Relaxed structures: F-43m ZnTe(110) on P-62m SrAs(10-10)

2 cells of ZnTe(110) on 1 of SrAs(10-10), with [001] along [0001]; the film is strained by +2.6% and −4.0% in the plane and −0.1% along its normal. The learned potential PET-MAD placed the film on the substrate, for up to three pairs of terminations. DFT then relaxed up to 6 Å on each side of the interface, with the rest of the substrate held and the rest of the film rigid, and the same atoms of each slab alone.

The interface (24 As, 24 Sr, 18 Te and 18 Zn atoms), relaxed in r2SCAN+rVV10:
84
Lattice="6.2422 0 0 0 8.2628 0 0 0 60.48" pbc="T T F"
As 4.988 0.028 7.248
Sr 3.122 2.33 7.161
As 1.247 0.028 7.253
Sr 0.001 5.605 7.389
As 1.867 4.143 9.447
As 4.378 4.144 9.444
Sr 3.121 7.087 9.541
Sr 6.239 1.588 9.601
Sr 0 5.413 11.753
As 1.277 0 11.918
As 4.966 0 11.918
Sr 3.121 2.665 12.074
Sr 3.121 6.796 14.148
As 1.277 4.131 14.304
As 4.966 4.131 14.304
Sr 0 1.282 14.468
As 1.875 0 16.689
As 4.367 0 16.689
Sr 3.121 2.934 16.689
Sr 0 5.699 16.689
Sr 0 1.282 18.909
As 1.277 4.131 19.074
As 4.966 4.131 19.074
Sr 3.121 6.796 19.229
Sr 3.121 2.665 21.304
As 1.277 0 21.459
As 4.966 0 21.459
Sr 0 5.413 21.624
Sr 0 1.568 23.845
As 1.875 4.131 23.845
As 4.367 4.131 23.845
Sr 3.121 7.065 23.845
Sr 0 5.413 26.065
As 1.277 0 26.23
As 4.966 0 26.23
Sr 3.121 2.665 26.385
Sr 3.121 6.796 28.46
As 1.277 4.131 28.615
As 4.966 4.131 28.615
Sr 0 1.282 28.78
Sr 6.239 5.695 30.932
Sr 3.14 2.875 30.991
As 1.864 8.241 31.028
As 4.388 8.242 31.081
As 1.298 4.002 33.077
Sr 0.078 1.323 33.35
As 5.08 4.137 33.397
Sr 3.041 6.538 33.37
Te 2.826 1.25 35.66
Zn 4.387 3.601 35.659
Te 2.56 5.384 36.271
Zn 3.897 7.459 36.817
Zn 1.377 1.318 37.948
Te 5.815 3.232 37.977
Te 5.994 7.494 38.256
Zn 1.111 5.264 38.389
Te 2.739 1.241 40.239
Zn 4.426 3.23 40.236
Zn 4.349 7.458 40.326
Te 2.822 5.319 40.361
Zn 1.255 1.204 42.441
Te 5.897 3.271 42.441
Zn 1.255 5.335 42.441
Te 5.897 7.402 42.441
Te 2.776 1.205 44.59
Zn 4.376 3.27 44.59
Te 2.776 5.336 44.59
Zn 4.376 7.401 44.59
Zn 1.255 1.204 46.74
Te 5.897 3.271 46.739
Zn 1.255 5.335 46.74
Te 5.897 7.402 46.739
Te 2.752 1.21 48.908
Zn 4.36 3.275 48.857
Te 2.752 5.342 48.908
Zn 4.36 7.407 48.857
Te 5.902 3.281 50.999
Te 5.902 7.413 50.999
Zn 1.272 1.216 51.118
Zn 1.272 5.347 51.118
Zn 3.894 3.28 52.612
Zn 3.894 7.411 52.612
Te 2.608 1.215 53.373
Te 2.608 5.346 53.373

The strained slab of F-43m ZnTe(110) alone (18 Te and 18 Zn atoms), relaxed in r2SCAN+rVV10:
36
Lattice="6.2422 0 0 0 8.2628 0 0 0 30.72" pbc="T T F"
Te 2.635 1.189 6.582
Te 2.631 5.322 6.578
Zn 3.92 3.256 7.339
Zn 3.92 7.385 7.34
Zn 1.295 1.189 8.834
Zn 1.295 5.322 8.833
Te 5.924 3.256 8.952
Te 5.923 7.388 8.954
Te 2.774 1.184 11.047
Te 2.775 5.316 11.046
Zn 4.382 3.248 11.091
Zn 4.381 7.38 11.092
Zn 1.274 1.178 13.21
Te 5.915 3.244 13.209
Zn 1.274 5.309 13.21
Te 5.915 7.376 13.209
Te 2.794 1.179 15.358
Zn 4.395 3.243 15.359
Te 2.794 5.31 15.358
Zn 4.395 7.375 15.359
Zn 1.274 1.178 17.508
Te 5.915 3.244 17.508
Zn 1.274 5.309 17.508
Te 5.915 7.376 17.508
Zn 4.379 3.249 19.625
Zn 4.379 7.38 19.625
Te 2.771 1.184 19.677
Te 2.771 5.316 19.677
Te 5.92 3.255 21.768
Te 5.92 7.387 21.768
Zn 1.291 1.189 21.887
Zn 1.291 5.321 21.887
Zn 3.913 3.254 23.38
Zn 3.913 7.385 23.38
Te 2.627 1.189 24.142
Te 2.627 5.32 24.142
